Relaxed surfaces of Bi2FeCrO6 (R3)

Miller indices refer to the conventional cell with roughly a = 5.5 Å, c = 13.7 Å. A slab's termination, or an adsorbate's site, needn't be the most stable one. Unless it was free, the lattice is the bulk crystal's, which may come from another functional.

A (01-12) slab (6 Bi, 3 Cr, 3 Fe and 18 O atoms, net moment 6 μB), relaxed in r2SCAN with the first 10 atoms held:
30
Lattice="5.5454 0 0 0 5.5893 0 0 0 24.4919" pbc="T T F"
O 0.363 2.31 11.211
O 2.388 5.092 11.167
Bi 0 0.023 11.448
Bi 2.773 2.865 11.481
O 4.061 1.197 12.803
O 4.293 3.965 12.779
Cr 0 2.504 13.182
Fe 2.773 5.384 13.242
O 1.121 0.837 13.318
O 1.637 3.583 13.325
O 5.017 2.275 7.327
O 3.306 5.073 7.316
Bi 5.456 0.101 7.506
Bi 2.912 2.854 7.485
O 1.646 1.296 8.815
O 1.158 4.14 8.85
Cr 2.763 5.29 9.223
Fe 0.09 2.59 9.276
O 4.512 0.643 9.384
O 3.771 3.504 9.365
O 5.216 2.361 15.078
O 3.085 5.184 15.152
Bi 0.038 0.078 15.489
Bi 2.693 2.823 15.463
O 1.514 1.22 16.761
O 1.304 4.027 16.799
Fe 5.418 2.644 17.002
Cr 2.847 5.376 16.995
O 4.361 0.947 17.164
O 3.941 3.781 17.184

A (0001) slab (6 Bi, 3 Cr, 3 Fe and 18 O atoms, net moment 6 μB), relaxed in r2SCAN with the first 10 atoms held:
30
Lattice="5.5454 0 0 -2.7727 4.8025 0 0 0 27.3638" pbc="T T F"
Fe 0 3.202 11.811
O 0.363 1.504 12.709
O -1.652 3.736 12.709
O 1.289 4.365 12.709
Bi 2.773 1.601 13.319
Cr 0 0 13.997
O 1.637 0.501 14.965
O 4.293 1.167 14.965
O 2.388 3.135 14.965
Bi 0 3.202 15.552
Fe 0 0 7.693
O 3.898 0.492 8.191
O 1.25 1.181 8.191
O 3.17 3.129 8.191
Bi 0 3.202 8.776
Cr 2.773 1.601 9.298
O -1.14 2.091 10.379
O 1.532 2.77 10.379
O -0.392 4.744 10.379
Bi 0 0 10.965
Fe 2.773 1.601 16.386
O 1.021 2.027 17.268
O -1.528 2.905 17.268
O 0.507 4.673 17.268
Bi 0 0 18.115
Cr 0 3.202 18.538
O -0.805 1.657 19.547
O 1.74 3.277 19.547
O -0.935 4.671 19.547
Bi 2.773 1.601 20.366
